Relaxed structures from a DFT study of Si on Sc's site at the antiphase boundary on (111) in Al3Sc (Pm-3m); with a shift of 1/2[1-10]

They can include metastable forms, forms that only their symmetry keeps from distorting, and reference structures, such as a clean host or a free molecule. Many lattices were held, and may come from another functional. Learned potentials proposed many of the starting structures, and made any amorphous part.

A periodic cell with the fault and a point defect at one site (90 Al, 29 Sc and 1 Si atoms), relaxed in r2SCAN:
120
Lattice="8.668 -5.0045 0 0 10.0089 0 -1.3233 -0.764 23.8089" pbc="T T T"
Sc 5.713 -3.375 1.194
Al 1.381 -0.871 1.197
Al 4.273 -0.87 1.2
Al 7.16 -0.872 1.194
Al -0.063 1.632 1.197
Sc 2.826 1.632 1.21
Al 5.714 1.63 1.198
Al 1.383 4.135 1.2
Al 4.269 4.134 1.198
Al 7.159 4.133 1.193
Sc -0.066 6.635 1.194
Al 2.824 6.637 1.194
Sc 2.825 -1.708 3.544
Sc -0.067 3.301 3.544
Sc 5.719 3.302 3.543
Al 7.154 -4.201 3.56
Al 5.712 -1.71 3.564
Al 1.382 0.798 3.575
Al 4.27 0.798 3.582
Al 7.161 0.802 3.562
Al 2.826 3.299 3.582
Al 1.375 5.802 3.564
Al 4.275 5.801 3.562
Al -0.061 8.297 3.56
Al 4.276 -2.522 5.924
Al 7.183 -2.542 5.925
Sc -0.095 -0.055 5.908
Sc 5.744 -0.049 5.927
Al 7.149 2.456 5.929
Al -0.046 4.964 5.924
Sc 2.829 4.999 5.927
Al 5.702 4.963 5.929
Al 1.39 7.492 5.925
Al 2.824 0.013 5.975
Al 1.423 2.439 5.975
Al 4.241 2.448 5.995
Sc 5.726 -3.365 8.299
Al 7.151 -0.855 8.298
Al 1.407 -0.805 8.278
Al 4.259 -0.795 8.277
Al 0.006 1.621 8.278
Al 5.636 1.633 8.294
Al 1.441 4.086 8.277
Al 4.232 4.064 8.294
Al 7.187 4.149 8.291
Sc -0.051 6.642 8.299
Al 2.835 6.621 8.298
Si 2.695 1.556 8.764
Sc 2.861 -1.705 10.567
Sc -0.046 3.33 10.567
Sc 5.779 3.337 10.58
Al 7.178 0.822 10.704
Al 4.301 5.806 10.704
Al 7.198 -4.182 10.763
Al 5.748 -1.691 10.757
Al 1.358 0.784 10.831
Al 4.312 0.829 10.777
Al 2.874 3.32 10.777
Al 1.41 5.823 10.757
Al -0.022 8.325 10.763
Al 4.379 -2.48 13.071
Al 2.936 0.02 13.073
Al 5.843 0.033 13.122
Al 1.486 2.533 13.073
Al 7.267 2.526 13.075
Al 0.042 5.032 13.071
Al 2.95 5.044 13.122
Al 5.821 5.03 13.075
Al 0.035 0.02 13.17
Sc 7.275 -2.478 13.271
Sc 4.376 2.526 13.261
Sc 1.492 7.54 13.271
Al 5.825 -3.308 15.548
Sc 4.395 -0.796 15.536
Al 7.289 -0.789 15.544
Al 5.846 1.701 15.545
Sc 1.508 4.204 15.536
Al 4.397 4.212 15.545
Sc 7.283 4.205 15.548
Al 0.048 6.699 15.548
Al 2.961 6.707 15.544
Al 1.508 -0.793 15.554
Al 0.067 1.702 15.554
Al 2.94 1.697 15.552
Al 7.286 -4.131 17.92
Al 2.944 -1.637 17.915
Al 5.842 -1.632 17.917
Sc 1.51 0.872 17.909
Al 4.397 0.873 17.917
Sc 7.287 0.87 17.906
Al 0.054 3.368 17.915
Al 2.955 3.371 17.917
Al 5.83 3.366 17.913
Al 1.508 5.875 17.917
Sc 4.397 5.876 17.906
Al 0.065 8.375 17.92
Al 4.396 -2.463 20.275
Sc 7.286 -2.467 20.291
Al 0.059 0.034 20.279
Al 2.954 0.035 20.277
Al 5.837 0.033 20.277
Al 1.507 2.541 20.277
Sc 4.395 2.537 20.29
Al 7.285 2.541 20.274
Al 0.065 5.039 20.275
Al 2.948 5.039 20.277
Al 5.843 5.038 20.274
Sc 1.507 7.544 20.291
Al 5.839 -3.302 22.641
Al 1.503 -0.8 22.645
Sc 4.391 -0.802 22.643
Al 7.281 -0.802 22.641
Al 0.059 1.701 22.645
Al 2.947 1.702 22.645
Al 5.836 1.702 22.641
Sc 1.501 4.204 22.643
Al 4.392 4.204 22.641
Sc 7.28 4.203 22.642
Al 0.06 6.707 22.641
Al 2.946 6.706 22.641

A periodic cell with the fault and a point defect at one site (90 Al, 29 Sc and 1 Si atoms), relaxed in r2SCAN:
120
Lattice="8.668 -5.0045 0 0 10.0089 0 -1.3233 -0.764 23.8089" pbc="T T T"
Al 8.593 -3.374 1.203
Sc 5.72 -3.337 1.185
Al 4.271 -0.853 1.204
Al 7.167 -0.854 1.204
Sc 2.799 1.616 1.183
Al 1.396 4.125 1.204
Sc -0.03 6.622 1.185
Al 2.844 6.634 1.204
Al 1.374 9.128 1.203
Al 5.717 1.685 1.267
Al 4.318 4.109 1.267
Al 7.121 4.111 1.27
Al 7.122 -4.267 3.562
Sc 2.829 -1.704 3.552
Al 5.719 -1.715 3.57
Al 1.394 0.805 3.567
Al 4.305 0.86 3.561
Al 7.131 0.863 3.56
Sc -0.061 3.302 3.552
Al 2.897 3.298 3.561
Al 4.313 5.744 3.56
Al 1.374 5.81 3.57
Al -0.134 8.302 3.562
Si 5.696 3.289 3.813
Al 4.27 -2.546 5.919
Al 7.178 -2.542 5.922
Sc 5.72 -0.07 5.948
Sc -0.026 -0.015 5.95
Al 2.843 -0.034 5.918
Al 1.392 2.479 5.918
Al 4.295 2.48 5.913
Al 7.152 2.477 5.9
Al -0.07 4.971 5.919
Sc 2.799 4.989 5.948
Al 5.722 4.955 5.9
Al 1.388 7.488 5.922
Sc 5.723 -3.365 8.301
Al 1.382 -0.869 8.301
Al 4.291 -0.858 8.298
Al 7.16 -0.865 8.3
Al -0.061 1.631 8.301
Sc 2.829 1.633 8.304
Al 5.72 1.624 8.287
Al 1.402 4.145 8.298
Al 4.267 4.142 8.287
Al 7.182 4.147 8.283
Sc -0.052 6.639 8.301
Al 2.831 6.634 8.3
Sc 2.85 -1.69 10.572
Sc -0.038 3.313 10.572
Sc 5.74 3.314 10.554
Al 1.398 0.807 10.727
Al 7.175 0.806 10.72
Al 4.285 5.811 10.72
Al 7.185 -4.188 10.771
Al 5.743 -1.689 10.774
Al 4.3 0.816 10.773
Al 2.856 3.316 10.773
Al 1.409 5.818 10.774
Al -0.034 8.316 10.771
Al 4.369 -2.482 13.074
Al 0.047 0.027 13.123
Al 2.929 0.021 13.076
Al 5.824 0.026 13.128
Al 1.482 2.526 13.076
Al 7.257 2.524 13.072
Al 0.035 5.024 13.074
Al 2.934 5.031 13.128
Al 5.814 5.023 13.072
Sc 7.262 -2.48 13.275
Sc 4.375 2.526 13.276
Sc 1.483 7.529 13.275
Al 1.503 -0.794 15.548
Sc 4.389 -0.8 15.544
Al 7.282 -0.794 15.547
Al 0.064 1.699 15.548
Al 5.841 1.699 15.55
Sc 1.501 4.201 15.544
Al 4.392 4.209 15.55
Sc 7.278 4.202 15.541
Al 2.954 6.703 15.547
Al 5.821 -3.312 15.551
Al 2.934 1.694 15.552
Al 0.042 6.697 15.551
Al 7.281 -4.136 17.92
Al 2.939 -1.638 17.916
Al 5.838 -1.635 17.92
Sc 1.504 0.868 17.907
Al 4.394 0.872 17.925
Sc 7.283 0.869 17.905
Al 0.051 3.364 17.916
Al 2.952 3.369 17.925
Al 5.826 3.364 17.919
Al 1.503 5.874 17.92
Sc 4.393 5.873 17.905
Al 0.059 8.374 17.92
Al 4.396 -2.463 20.275
Sc 7.285 -2.467 20.292
Al 0.056 0.032 20.278
Al 2.952 0.035 20.281
Al 5.84 0.036 20.282
Al 1.506 2.539 20.281
Sc 4.396 2.538 20.308
Al 7.285 2.538 20.28
Al 0.066 5.039 20.275
Al 2.951 5.04 20.282
Al 5.84 5.04 20.28
Sc 1.506 7.542 20.292
Al 5.841 -3.301 22.643
Al 1.508 -0.802 22.643
Sc 4.395 -0.801 22.648
Al 7.283 -0.8 22.643
Al 0.059 1.707 22.643
Sc 1.504 4.206 22.648
Sc 7.286 4.206 22.649
Al 0.062 6.709 22.643
Al 2.949 6.707 22.643
Al 2.947 1.701 22.66
Al 5.844 1.7 22.659
Al 4.394 4.211 22.659

A periodic cell with the fault and a point defect at one site (90 Al, 29 Sc and 1 Si atoms), relaxed in r2SCAN:
120
Lattice="8.668 -5.0045 0 0 10.0089 0 -1.3233 -0.764 23.8089" pbc="T T T"
Sc 5.716 -3.376 1.197
Al 7.158 -0.872 1.204
Al 1.424 -0.799 1.2
Al 4.233 -0.811 1.2
Al 0.02 1.633 1.2
Al 5.692 1.622 1.187
Al 1.414 4.072 1.2
Al 4.251 4.118 1.187
Al 7.168 4.138 1.198
Sc -0.066 6.638 1.197
Al 2.824 6.635 1.204
Si 3.058 1.765 1.43
Al 1.405 0.811 3.508
Al 7.161 -4.201 3.565
Sc 2.817 -1.745 3.564
Al 5.697 -1.709 3.559
Al 4.253 0.784 3.558
Al 7.156 0.804 3.562
Sc -0.103 3.311 3.564
Al 2.805 3.292 3.558
Sc 5.728 3.307 3.555
Al 1.368 5.789 3.559
Al 4.275 5.795 3.562
Al -0.058 8.302 3.565
Al 4.267 -2.54 5.927
Al 7.165 -2.539 5.932
Sc -0.071 -0.041 5.937
Al 2.82 -0.044 5.913
Sc 5.714 -0.04 5.936
Al 1.372 2.464 5.913
Al 4.28 2.471 5.923
Al 7.157 2.464 5.924
Al -0.066 4.965 5.927
Sc 2.822 4.968 5.936
Al 5.712 4.966 5.924
Al 1.384 7.474 5.932
Sc 5.713 -3.374 8.304
Al 1.371 -0.871 8.297
Al 4.284 -0.865 8.295
Al 7.152 -0.871 8.302
Al -0.069 1.623 8.297
Sc 2.824 1.63 8.288
Al 5.713 1.622 8.298
Al 1.393 4.142 8.295
Al 4.261 4.137 8.298
Al 7.173 4.141 8.295
Sc -0.065 6.634 8.304
Al 2.822 6.629 8.302
Sc 2.845 -1.694 10.575
Sc -0.044 3.311 10.575
Sc 5.735 3.311 10.571
Al 1.392 0.803 10.716
Al 7.169 0.803 10.721
Al 4.28 5.807 10.721
Al 7.182 -4.193 10.771
Al 5.739 -1.694 10.772
Al 4.291 0.813 10.767
Al 2.849 3.309 10.767
Al 1.402 5.817 10.772
Al -0.04 8.316 10.771
Al 4.369 -2.483 13.076
Al 0.048 0.028 13.125
Al 2.926 0.018 13.075
Al 5.826 0.026 13.126
Al 1.479 2.525 13.075
Al 7.257 2.523 13.074
Al 0.035 5.025 13.076
Al 2.935 5.032 13.126
Al 5.813 5.024 13.074
Sc 7.263 -2.482 13.276
Sc 4.37 2.523 13.273
Sc 1.482 7.531 13.276
Sc 4.392 -0.801 15.541
Al 7.284 -0.793 15.549
Al 5.844 1.7 15.547
Sc 1.502 4.205 15.541
Al 4.394 4.212 15.547
Sc 7.282 4.205 15.54
Al 2.955 6.704 15.549
Al 5.824 -3.311 15.553
Al 1.506 -0.793 15.553
Al 0.066 1.7 15.553
Al 2.932 1.693 15.556
Al 0.045 6.699 15.553
Al 7.285 -4.134 17.924
Al 2.942 -1.639 17.919
Al 5.842 -1.634 17.92
Sc 1.506 0.87 17.922
Al 4.395 0.868 17.923
Sc 7.285 0.87 17.907
Al 0.052 3.368 17.919
Al 2.949 3.372 17.923
Al 5.829 3.366 17.914
Al 1.506 5.876 17.92
Sc 4.396 5.874 17.907
Al 0.062 8.376 17.924
Al 4.397 -2.464 20.276
Sc 7.286 -2.464 20.298
Al 0.06 0.034 20.299
Al 2.96 0.032 20.291
Al 5.84 0.036 20.279
Al 1.508 2.547 20.291
Sc 4.4 2.54 20.294
Al 7.289 2.543 20.276
Al 0.065 5.04 20.276
Al 2.952 5.039 20.279
Al 5.847 5.041 20.276
Sc 1.509 7.541 20.298
Sc 4.423 -0.818 22.633
Al 5.829 1.697 22.648
Sc 1.503 4.24 22.633
Al 4.384 4.2 22.648
Sc 7.261 4.192 22.639
Al 5.853 -3.312 22.652
Al 1.507 -0.753 22.715
Al 7.299 -0.802 22.65
Al 0.101 1.682 22.715
Al 2.913 1.682 22.7
Al 0.058 6.725 22.652
Al 2.955 6.722 22.65

A periodic cell with the fault and a point defect at one site (90 Al, 29 Sc and 1 Si atoms), relaxed in r2SCAN:
120
Lattice="8.668 -5.0045 0 0 10.0089 0 -1.3233 -0.764 23.8089" pbc="T T T"
Sc 5.717 -3.37 1.203
Al 1.384 -0.869 1.208
Al 4.276 -0.867 1.209
Al 7.16 -0.869 1.209
Al -0.061 1.633 1.208
Sc 2.829 1.633 1.205
Al 5.718 1.635 1.218
Al 1.387 4.137 1.209
Al 4.275 4.135 1.218
Al 7.161 4.134 1.218
Sc -0.06 6.636 1.203
Al 2.828 6.635 1.209
Al 7.155 -4.204 3.582
Sc 2.827 -1.704 3.564
Al 5.717 -1.707 3.577
Al 1.389 0.802 3.573
Al 4.269 0.802 3.586
Al 7.165 0.803 3.583
Sc -0.062 3.3 3.564
Al 2.829 3.296 3.586
Sc 5.718 3.301 3.6
Al 1.381 5.804 3.577
Al 4.278 5.804 3.583
Al -0.064 8.299 3.582
Al 4.272 -2.537 5.937
Al 7.171 -2.534 5.942
Sc -0.056 -0.033 5.945
Al 2.831 -0.035 5.936
Al 1.385 2.469 5.936
Al -0.061 4.968 5.937
Al 1.391 7.478 5.942
Sc 5.719 -0.03 5.96
Al 4.285 2.474 5.987
Al 7.163 2.473 5.98
Sc 2.834 4.968 5.96
Al 5.723 4.967 5.98
Sc 5.717 -3.315 8.306
Al 1.35 -0.881 8.313
Al 4.281 -0.839 8.312
Al 7.155 -0.842 8.316
Al -0.088 1.61 8.313
Sc 2.778 1.604 8.305
Al 1.414 4.127 8.312
Sc -0.012 6.609 8.306
Al 2.848 6.618 8.316
Al 5.715 1.702 8.447
Al 4.331 4.099 8.447
Al 7.125 4.114 8.433
Sc 2.841 -1.7 10.577
Sc -0.052 3.31 10.577
Al 1.383 0.799 10.729
Al 4.307 0.884 10.737
Al 7.149 0.863 10.722
Al 2.919 3.288 10.737
Al 4.322 5.76 10.722
Al 7.135 -4.223 10.764
Al 5.734 -1.678 10.772
Al 1.414 5.805 10.772
Al -0.09 8.29 10.764
Si 5.85 3.377 10.93
Al 4.363 -2.468 13.058
Al 0.045 0.026 13.113
Al 2.937 0.045 13.058
Al 5.833 0.016 13.102
Al 1.507 2.521 13.058
Al 7.28 2.479 13.115
Al 0.045 5.013 13.058
Al 2.93 5.043 13.102
Al 5.787 5.065 13.115
Sc 4.42 2.552 13.216
Sc 7.265 -2.495 13.261
Sc 1.472 7.539 13.261
Al 5.825 -3.305 15.549
Al 1.505 -0.79 15.533
Sc 4.392 -0.798 15.532
Al 7.286 -0.791 15.53
Al 0.069 1.698 15.533
Al 2.94 1.697 15.513
Al 5.839 1.699 15.535
Sc 1.505 4.202 15.532
Al 4.391 4.208 15.535
Sc 7.277 4.202 15.532
Al 0.05 6.697 15.549
Al 2.958 6.705 15.53
Al 7.282 -4.134 17.914
Al 2.94 -1.636 17.91
Al 5.839 -1.633 17.917
Sc 1.506 0.87 17.893
Al 4.395 0.872 17.913
Sc 7.283 0.867 17.899
Al 0.053 3.365 17.91
Al 2.952 3.37 17.913
Al 5.827 3.365 17.913
Al 1.505 5.873 17.917
Sc 4.393 5.874 17.899
Al 0.06 8.373 17.914
Al 4.395 -2.462 20.276
Sc 7.285 -2.467 20.292
Al 0.058 0.034 20.277
Al 2.954 0.035 20.275
Al 5.836 0.033 20.279
Al 1.507 2.541 20.275
Sc 4.395 2.537 20.294
Al 7.284 2.54 20.276
Al 0.065 5.037 20.276
Al 2.947 5.038 20.279
Al 5.842 5.039 20.276
Sc 1.506 7.542 20.292
Al 5.839 -3.301 22.648
Al 1.504 -0.799 22.648
Al 7.284 -0.8 22.648
Al 0.06 1.702 22.648
Al 2.95 1.703 22.65
Sc 7.282 4.205 22.65
Al 0.061 6.707 22.648
Al 2.949 6.708 22.648
Sc 4.394 -0.797 22.652
Al 5.838 1.704 22.651
Sc 1.507 4.204 22.652
Al 4.394 4.204 22.651

A periodic cell with the fault and a point defect at one site (90 Al, 29 Sc and 1 Si atoms), relaxed in r2SCAN:
120
Lattice="8.668 -5.0045 0 0 10.0089 0 -1.3233 -0.764 23.8089" pbc="T T T"
Sc 5.719 -3.371 1.196
Al 1.386 -0.867 1.201
Al 4.278 -0.867 1.203
Al 7.166 -0.87 1.198
Al -0.058 1.635 1.202
Sc 2.832 1.635 1.213
Al 5.721 1.633 1.202
Al 1.388 4.137 1.204
Al 4.274 4.136 1.202
Al 7.165 4.136 1.197
Sc -0.059 6.639 1.198
Al 2.83 6.638 1.197
Sc 2.83 -1.707 3.543
Sc -0.062 3.303 3.549
Sc 5.724 3.305 3.546
Al 7.157 -4.199 3.564
Al 5.717 -1.71 3.566
Al 1.386 0.8 3.579
Al 4.274 0.8 3.584
Al 7.168 0.804 3.565
Al 2.831 3.299 3.586
Al 1.381 5.803 3.567
Al 4.277 5.801 3.564
Al -0.056 8.3 3.563
Al 4.276 -2.525 5.922
Al 7.185 -2.544 5.932
Sc -0.095 -0.051 5.91
Sc 5.753 -0.05 5.922
Al 7.151 2.457 5.931
Al -0.043 4.965 5.93
Sc 2.83 4.993 5.934
Al 5.702 4.964 5.933
Al 1.393 7.49 5.925
Al 2.828 0.015 5.977
Al 1.423 2.439 5.986
Al 4.245 2.446 5.996
Sc 5.721 -3.367 8.306
Al 7.153 -0.857 8.303
Al 1.378 -0.839 8.265
Al 4.295 -0.849 8.258
Al 0.032 1.626 8.297
Al 5.628 1.628 8.298
Al 1.444 4.07 8.296
Al 4.229 4.063 8.299
Al 7.181 4.154 8.294
Sc -0.055 6.644 8.302
Al 2.83 6.617 8.297
Si 2.823 1.285 8.78
Sc 2.855 -1.682 10.553
Sc -0.063 3.338 10.583
Sc 5.77 3.34 10.584
Al 7.172 0.826 10.702
Al 2.863 3.282 10.735
Al 4.287 5.81 10.718
Al 7.194 -4.179 10.766
Al 5.743 -1.689 10.767
Al 1.342 0.803 10.83
Al 4.345 0.815 10.834
Al 1.404 5.828 10.762
Al -0.031 8.324 10.77
Al 4.37 -2.482 13.077
Al 2.93 0.015 13.089
Al 5.847 0.026 13.144
Al 1.481 2.529 13.071
Al 7.262 2.525 13.08
Al 0.039 5.03 13.075
Al 2.94 5.03 13.114
Al 5.811 5.026 13.081
Al 0.03 0.018 13.174
Sc 7.268 -2.485 13.279
Sc 4.37 2.519 13.27
Sc 1.487 7.537 13.273
Sc 4.392 -0.805 15.545
Sc 1.505 4.197 15.541
Al 4.392 4.208 15.549
Al 2.957 6.7 15.548
Al 5.821 -3.314 15.555
Al 1.504 -0.797 15.559
Al 7.287 -0.794 15.553
Al 0.064 1.698 15.561
Al 2.937 1.69 15.559
Al 5.843 1.697 15.553
Sc 7.278 4.2 15.554
Al 0.046 6.695 15.552
Al 7.286 -4.133 17.925
Al 2.943 -1.641 17.921
Al 5.842 -1.635 17.923
Sc 1.51 0.868 17.915
Al 4.397 0.87 17.923
Sc 7.288 0.868 17.913
Al 0.055 3.365 17.921
Al 2.954 3.369 17.923
Al 5.83 3.364 17.919
Al 1.508 5.872 17.922
Sc 4.396 5.873 17.912
Al 0.065 8.373 17.926
Al 4.399 -2.463 20.28
Sc 7.29 -2.467 20.296
Al 0.062 0.034 20.284
Al 2.958 0.035 20.282
Al 5.841 0.033 20.283
Al 1.51 2.541 20.282
Sc 4.399 2.538 20.295
Al 7.288 2.542 20.28
Al 0.068 5.039 20.28
Al 2.951 5.038 20.282
Al 5.846 5.039 20.28
Sc 1.51 7.544 20.297
Al 5.844 -3.299 22.646
Sc 4.398 -0.799 22.648
Al 7.287 -0.801 22.647
Al 0.064 1.703 22.65
Al 2.952 1.704 22.649
Al 5.841 1.704 22.646
Sc 1.508 4.206 22.647
Al 4.397 4.205 22.645
Sc 7.286 4.206 22.647
Al 0.064 6.709 22.646
Al 2.951 6.708 22.645
Al 1.508 -0.798 22.65

A periodic cell with the fault and a point defect at one site (90 Al, 29 Sc and 1 Si atoms), relaxed in r2SCAN:
120
Lattice="8.668 -5.0045 0 0 10.0089 0 -1.3233 -0.764 23.8089" pbc="T T T"
Sc 5.723 -3.372 1.202
Al 1.396 -0.874 1.218
Al 4.281 -0.869 1.202
Al 7.168 -0.871 1.201
Al -0.054 1.638 1.218
Sc 2.837 1.634 1.204
Al 5.726 1.631 1.199
Al 1.392 4.135 1.202
Al 4.28 4.136 1.199
Al 7.164 4.132 1.219
Sc -0.055 6.635 1.202
Al 2.834 6.637 1.201
Sc 2.862 -1.719 3.544
Sc -0.054 3.332 3.544
Sc 5.693 3.282 3.539
Al 7.206 -4.231 3.635
Al 5.737 -1.713 3.573
Al 1.349 0.775 3.639
Al 4.265 0.789 3.576
Al 7.165 0.811 3.569
Al 2.82 3.293 3.576
Al 1.389 5.819 3.574
Al 4.29 5.793 3.569
Al -0.058 8.349 3.636
Al 7.218 -2.592 5.927
Al 4.273 -2.533 5.931
Al 2.76 -0.034 5.926
Sc 5.727 -0.037 5.938
Al 1.355 2.402 5.927
Al 4.299 2.477 5.937
Al 7.2 2.525 5.921
Al -0.053 4.961 5.932
Sc 2.836 4.972 5.939
Al 5.788 4.965 5.92
Al 1.363 7.546 5.929
Si -0.13 -0.049 6.242
Sc 5.701 -3.354 8.319
Al 1.383 -0.854 8.275
Al 4.29 -0.851 8.285
Al 7.159 -0.875 8.289
Al -0.042 1.624 8.284
Al 5.736 1.626 8.289
Sc 2.873 1.655 8.323
Al 1.412 4.135 8.285
Al 4.28 4.148 8.29
Al 7.178 4.138 8.299
Sc -0.05 6.605 8.321
Al 2.825 6.632 8.288
Sc 2.852 -1.69 10.564
Sc -0.035 3.311 10.566
Sc 5.74 3.311 10.568
Al 1.402 0.806 10.718
Al 7.181 0.804 10.73
Al 4.29 5.811 10.729
Al 7.19 -4.194 10.776
Al 5.744 -1.688 10.778
Al 4.304 0.809 10.78
Al 2.856 3.317 10.78
Al 1.414 5.813 10.778
Al -0.034 8.318 10.775
Al 4.375 -2.479 13.078
Al 0.056 0.028 13.131
Al 2.933 0.018 13.08
Al 5.832 0.026 13.131
Al 1.486 2.525 13.08
Al 7.264 2.525 13.081
Al 0.044 5.023 13.078
Al 2.942 5.031 13.131
Al 5.822 5.022 13.081
Sc 7.269 -2.481 13.276
Sc 4.379 2.524 13.278
Sc 1.49 7.53 13.276
Sc 4.396 -0.803 15.546
Sc 1.506 4.202 15.546
Sc 7.284 4.201 15.548
Al 5.826 -3.313 15.553
Al 1.509 -0.795 15.552
Al 7.287 -0.795 15.551
Al 0.07 1.698 15.552
Al 2.938 1.692 15.554
Al 5.849 1.697 15.551
Al 4.398 4.21 15.551
Al 0.048 6.696 15.553
Al 2.959 6.702 15.551
Al 7.288 -4.136 17.924
Al 2.946 -1.642 17.92
Al 5.845 -1.636 17.923
Sc 1.509 0.866 17.912
Al 4.399 0.868 17.923
Sc 7.289 0.868 17.912
Al 0.055 3.365 17.92
Al 2.955 3.368 17.923
Al 5.834 3.364 17.919
Al 1.51 5.873 17.923
Sc 4.4 5.871 17.911
Al 0.067 8.373 17.925
Al 4.401 -2.465 20.28
Sc 7.291 -2.469 20.296
Al 0.063 0.031 20.288
Al 2.96 0.032 20.28
Al 5.844 0.033 20.283
Al 1.513 2.54 20.28
Sc 4.402 2.536 20.295
Al 7.291 2.541 20.285
Al 0.07 5.037 20.281
Al 2.954 5.037 20.283
Al 5.85 5.036 20.285
Sc 1.512 7.541 20.296
Sc 4.4 -0.801 22.648
Al 7.29 -0.801 22.647
Al 2.955 1.701 22.646
Sc 1.511 4.204 22.649
Al 2.955 6.707 22.647
Al 5.847 -3.302 22.65
Al 1.511 -0.803 22.651
Al 0.064 1.703 22.651
Al 5.844 1.702 22.65
Al 4.4 4.202 22.65
Sc 7.29 4.204 22.666
Al 0.068 6.707 22.65

A periodic cell with the fault and a point defect at one site (90 Al, 29 Sc and 1 Si atoms), relaxed in r2SCAN:
120
Lattice="8.668 -5.0045 0 0 10.0089 0 -1.3233 -0.764 23.8089" pbc="T T T"
Sc 5.729 -3.336 1.18
Al 4.278 -0.853 1.199
Al 7.175 -0.853 1.2
Al -0.067 1.632 1.199
Sc 2.807 1.615 1.178
Al 1.405 4.126 1.2
Sc -0.023 6.622 1.181
Al 2.852 6.634 1.199
Al 1.381 9.128 1.2
Al 5.725 1.684 1.262
Al 4.326 4.108 1.262
Al 7.128 4.111 1.267
Sc 2.836 -1.703 3.547
Sc -0.053 3.304 3.548
Al 7.132 -4.263 3.558
Al 5.726 -1.712 3.566
Al 1.4 0.805 3.563
Al 4.314 0.863 3.557
Al 7.134 0.871 3.556
Al 2.898 3.298 3.555
Al 1.381 5.812 3.565
Al 4.316 5.755 3.554
Al -0.131 8.303 3.559
Si 5.661 3.336 3.803
Al 4.274 -2.543 5.915
Al 7.184 -2.539 5.917
Sc 5.726 -0.068 5.945
Sc -0.02 -0.012 5.947
Al 2.849 -0.031 5.914
Al 1.397 2.481 5.915
Al 4.301 2.479 5.91
Al 7.152 2.482 5.886
Al -0.065 4.974 5.914
Sc 2.805 4.991 5.944
Al 5.729 4.961 5.902
Al 1.392 7.49 5.918
Sc 5.726 -3.362 8.296
Al 1.385 -0.867 8.297
Al 4.294 -0.856 8.294
Al 7.164 -0.863 8.296
Al -0.058 1.632 8.297
Sc 2.832 1.636 8.3
Al 5.724 1.627 8.283
Al 1.405 4.147 8.294
Al 4.269 4.144 8.285
Al 7.185 4.147 8.279
Sc -0.049 6.641 8.297
Al 2.834 6.636 8.296
Sc 2.851 -1.689 10.568
Sc -0.038 3.314 10.568
Sc 5.741 3.314 10.551
Al 1.399 0.808 10.723
Al 7.176 0.807 10.716
Al 4.287 5.812 10.716
Al 7.185 -4.187 10.768
Al 5.744 -1.688 10.771
Al 4.301 0.816 10.77
Al 2.857 3.317 10.77
Al 1.41 5.819 10.77
Al -0.033 8.317 10.768
Al 4.369 -2.482 13.07
Al 0.047 0.027 13.12
Al 2.93 0.02 13.072
Al 5.824 0.026 13.124
Al 1.483 2.526 13.072
Al 7.257 2.524 13.068
Al 0.036 5.024 13.071
Al 2.935 5.031 13.124
Al 5.815 5.023 13.068
Sc 7.262 -2.48 13.271
Sc 4.375 2.526 13.273
Sc 1.484 7.529 13.271
Al 5.823 -3.313 15.547
Al 1.505 -0.795 15.545
Sc 4.391 -0.802 15.54
Al 7.284 -0.795 15.543
Al 0.065 1.698 15.544
Al 2.936 1.693 15.549
Al 5.843 1.698 15.546
Sc 1.503 4.2 15.54
Al 4.393 4.209 15.546
Sc 7.279 4.2 15.537
Al 0.044 6.696 15.547
Al 2.955 6.702 15.544
Al 7.285 -4.137 17.916
Al 2.943 -1.64 17.912
Al 5.842 -1.637 17.917
Sc 1.507 0.867 17.903
Al 4.397 0.87 17.921
Sc 7.286 0.867 17.901
Al 0.054 3.363 17.912
Al 2.955 3.368 17.921
Al 5.83 3.363 17.916
Al 1.506 5.872 17.916
Sc 4.397 5.871 17.901
Al 0.063 8.372 17.916
Al 4.402 -2.464 20.271
Sc 7.291 -2.468 20.289
Al 0.062 0.031 20.275
Al 2.958 0.034 20.277
Al 5.846 0.034 20.278
Al 1.512 2.539 20.277
Sc 4.402 2.537 20.305
Al 7.29 2.537 20.277
Al 0.071 5.038 20.271
Al 2.957 5.039 20.278
Al 5.846 5.039 20.277
Sc 1.512 7.541 20.288
Al 5.849 -3.302 22.639
Al 1.515 -0.803 22.639
Sc 4.402 -0.802 22.643
Al 7.29 -0.8 22.638
Al 0.067 1.706 22.639
Sc 1.512 4.206 22.644
Sc 7.293 4.206 22.646
Al 0.069 6.709 22.639
Al 2.956 6.707 22.638
Al 2.954 1.701 22.656
Al 5.851 1.699 22.656
Al 4.402 4.211 22.655
